Relaxed structures: Fm-3m CaS(100) on C2/m In2Ge2O7(110)

5 cells of CaS(100) on 3 of In2Ge2O7(110), with [001] along [1-10]; the film is strained by +4.7% and −3.9% in the plane and +0.1% along its normal. The learned potential PET-MAD placed the film on the substrate, for up to three pairs of terminations. DFT then relaxed up to 6 Å on each side of the interface, with the rest of the substrate held and the rest of the film rigid, and the same atoms of each slab alone.

The interface (35 Ca, 24 Ge, 24 In, 84 O and 35 S atoms), relaxed in r2SCAN+rVV10:
202
Lattice="-0.714 5.485 0 -14.8155 0 0 0 0 53.76" pbc="T T F"
O -14.989 2.613 7.178
O -10.051 2.613 7.178
O -5.112 2.613 7.178
O -11.846 0.142 7.437
O -6.907 0.142 7.437
O -1.969 0.142 7.437
In -13.558 3.894 7.958
In -8.619 3.894 7.958
In -3.681 3.894 7.958
Ge -11.021 1.515 8.158
Ge -6.083 1.515 8.158
Ge -1.144 1.515 8.158
O -12.19 2.593 8.983
O -7.251 2.593 8.983
O -2.313 2.593 8.983
O -14.847 0.961 9.393
O -9.908 0.961 9.393
O -4.97 0.961 9.393
O -14.202 4.074 9.93
O -9.264 4.074 9.93
O -4.325 4.074 9.93
Ge -15.125 5.358 10.681
Ge -10.187 5.358 10.681
Ge -5.248 5.358 10.681
In -12.749 2.867 11.053
In -7.81 2.867 11.053
In -2.872 2.867 11.053
O -11.592 4.682 11.481
O -6.653 4.682 11.481
O -1.715 4.682 11.481
O -13.474 0.969 11.681
O -8.535 0.969 11.681
O -3.597 0.969 11.681
O -13.949 3.906 12.55
O -9.011 3.906 12.55
O -4.072 3.906 12.55
O -11.312 2.071 12.565
O -6.374 2.071 12.565
O -1.435 2.071 12.565
In -12.019 0.142 13.091
In -7.081 0.142 13.091
In -2.142 0.142 13.091
Ge -10.341 3.225 13.467
Ge -5.402 3.225 13.467
Ge -0.464 3.225 13.467
O -11.312 4.422 14.31
O -6.374 4.422 14.31
O -1.435 4.422 14.31
O -14.488 2.309 14.7
O -9.55 2.309 14.7
O -4.611 2.309 14.7
O -12.726 0.197 15.091
O -7.787 0.197 15.091
O -2.849 0.197 15.091
Ge -13.697 1.394 15.934
Ge -8.759 1.394 15.934
Ge -3.82 1.394 15.934
In -12.019 4.477 16.309
In -7.081 4.477 16.309
In -2.142 4.477 16.309
O -12.726 2.547 16.836
O -7.787 2.547 16.836
O -2.849 2.547 16.836
O -10.089 0.713 16.851
O -5.151 0.713 16.851
O -0.212 0.713 16.851
O -12.521 0.009 17.8
O -7.582 0.009 17.8
O -2.644 0.009 17.8
O -10.598 3.659 17.815
O -5.66 3.659 17.815
O -0.721 3.659 17.815
In -11.305 1.73 18.342
In -6.367 1.73 18.342
In -1.428 1.73 18.342
Ge -14.565 4.813 18.717
Ge -9.627 4.813 18.717
Ge -4.688 4.813 18.717
O -14.823 0.525 19.56
O -9.884 0.525 19.56
O -4.946 0.525 19.56
O -13.774 3.897 19.951
O -8.836 3.897 19.951
O -3.897 3.897 19.951
O -12.012 1.784 20.341
O -7.073 1.784 20.341
O -2.135 1.784 20.341
Ge -12.983 2.982 21.184
Ge -8.045 2.982 21.184
Ge -3.106 2.982 21.184
In -10.591 0.58 21.56
In -5.652 0.58 21.56
In -0.714 0.58 21.56
O -14.313 2.301 22.101
O -9.375 2.301 22.101
O -4.437 2.301 22.101
O -12.012 4.135 22.086
O -7.073 4.135 22.086
O -2.135 4.135 22.086
O -14.779 5.247 22.924
O -4.942 5.299 22.997
O -1.916 1.589 23.056
O -9.868 5.263 23.064
O -11.745 1.51 23.182
O -6.825 1.551 23.181
In -0.624 3.325 23.521
In -10.594 3.334 23.616
In -5.644 3.376 23.579
Ge -3.326 1.014 23.921
Ge -13.143 0.816 23.995
Ge -8.235 0.929 24.03
O -14.104 2.035 24.778
O -9.165 2.196 24.812
O -4.253 2.236 24.788
O -13.447 5.046 25.14
O -2.732 0.03 25.226
O -1.457 3.307 25.412
O -8.512 5.479 25.439
O -6.134 3.863 25.592
O -11.199 3.522 25.651
Ge -2.319 4.636 26.164
Ge -12.429 4.52 26.452
Ge -7.287 4.865 26.499
In -15.001 2.163 26.726
In -9.876 2.356 26.828
In -4.882 2.684 26.828
O -0.42 0.112 26.982
O -10.845 0.372 27.208
O -5.601 0.681 27.231
O -13.364 3.332 27.367
O -8.156 3.616 27.389
O -3.238 3.853 27.397
S -1.368 2.042 29.151
Ca -1.814 4.747 29.212
S -10.682 2.865 29.266
S -5.246 3.504 29.373
Ca -10.47 0.118 29.492
Ca -5.036 0.763 29.477
Ca -13.461 2.565 29.575
Ca -7.976 3.301 29.619
S -7.733 0.557 29.669
S -13.919 5.293 29.721
Ca -1.667 1.806 32.237
S -2.121 4.53 32.211
S -4.582 1.095 32.27
Ca -4.956 3.833 32.314
S -10.403 0.103 32.371
Ca -7.551 0.61 32.395
S -13.614 2.387 32.396
Ca -10.742 2.848 32.403
S -7.869 3.36 32.415
Ca -14.006 5.118 32.389
Ca -10.393 0.102 35.178
S -7.502 0.65 35.178
Ca -4.61 1.199 35.178
S -1.718 1.747 35.178
Ca -13.642 2.296 35.178
S -10.75 2.844 35.178
Ca -7.859 3.393 35.178
S -4.967 3.941 35.178
Ca -2.075 4.49 35.178
S -13.999 5.038 35.178
S -10.393 0.102 38.023
Ca -7.502 0.65 38.023
S -4.61 1.199 38.023
Ca -1.718 1.747 38.023
S -13.642 2.296 38.023
Ca -10.75 2.844 38.023
S -7.859 3.393 38.023
Ca -4.967 3.941 38.023
S -2.075 4.49 38.023
Ca -13.999 5.038 38.023
Ca -10.393 0.102 40.868
S -7.502 0.65 40.868
Ca -4.61 1.199 40.868
S -1.718 1.747 40.868
Ca -13.642 2.296 40.868
S -10.75 2.844 40.868
Ca -7.859 3.393 40.868
S -4.967 3.941 40.868
Ca -2.075 4.49 40.868
S -13.999 5.038 40.868
S -10.395 0.102 43.686
Ca -7.497 0.651 43.721
S -4.611 1.2 43.686
Ca -1.713 1.748 43.721
S -13.644 2.296 43.686
Ca -10.746 2.845 43.721
S -7.86 3.393 43.686
Ca -4.962 3.942 43.721
S -2.077 4.49 43.686
Ca -13.994 5.039 43.721
Ca -10.392 0.102 46.472
Ca -4.608 1.199 46.472
Ca -13.64 2.296 46.472
Ca -7.857 3.393 46.472
Ca -2.074 4.49 46.472
S -7.501 0.651 46.558
S -1.718 1.748 46.558
S -10.75 2.845 46.558
S -4.966 3.942 46.558
S -13.998 5.039 46.558

The strained slab of Fm-3m CaS(100) alone (35 Ca and 35 S atoms), relaxed in r2SCAN+rVV10:
70
Lattice="-0.714 5.485 0 -14.8155 0 0 0 0 30.24" pbc="T T F"
S -7.49 0.659 6.584
S -1.707 1.756 6.584
S -10.739 2.853 6.584
S -4.956 3.95 6.584
S -13.988 5.047 6.584
Ca -10.382 0.11 6.679
Ca -4.598 1.207 6.679
Ca -13.63 2.304 6.679
Ca -7.847 3.401 6.679
Ca -2.064 4.498 6.679
Ca -7.49 0.659 9.429
Ca -1.707 1.756 9.429
Ca -10.739 2.853 9.429
Ca -4.955 3.95 9.429
Ca -13.988 5.047 9.429
S -10.382 0.11 9.452
S -4.599 1.207 9.452
S -13.631 2.304 9.452
S -7.847 3.401 9.452
S -2.064 4.498 9.452
Ca -10.382 0.11 12.275
S -7.49 0.658 12.275
Ca -4.598 1.207 12.275
S -1.707 1.756 12.275
Ca -13.63 2.304 12.275
S -10.739 2.853 12.275
Ca -7.847 3.401 12.275
S -4.955 3.95 12.275
Ca -2.064 4.498 12.275
S -13.987 5.046 12.275
S -10.382 0.11 15.12
Ca -7.49 0.658 15.12
S -4.598 1.207 15.12
Ca -1.707 1.756 15.12
S -13.63 2.304 15.12
Ca -10.739 2.853 15.12
S -7.847 3.401 15.12
Ca -4.955 3.95 15.12
S -2.064 4.498 15.12
Ca -13.987 5.046 15.12
Ca -10.382 0.11 17.965
S -7.49 0.658 17.965
Ca -4.598 1.207 17.965
S -1.707 1.756 17.965
Ca -13.63 2.304 17.965
S -10.739 2.853 17.965
Ca -7.847 3.401 17.965
S -4.955 3.95 17.965
Ca -2.064 4.498 17.965
S -13.987 5.046 17.965
S -10.383 0.111 20.783
Ca -7.485 0.659 20.818
S -4.6 1.208 20.783
Ca -1.702 1.756 20.818
S -13.632 2.305 20.783
Ca -10.734 2.853 20.818
S -7.849 3.402 20.783
Ca -4.95 3.95 20.818
S -2.065 4.499 20.783
Ca -13.983 5.047 20.818
Ca -10.38 0.11 23.569
Ca -4.597 1.207 23.569
Ca -13.629 2.304 23.569
Ca -7.845 3.401 23.569
Ca -2.062 4.498 23.569
S -7.489 0.659 23.655
S -1.706 1.756 23.655
S -10.738 2.853 23.655
S -4.955 3.95 23.655
S -13.987 5.048 23.655
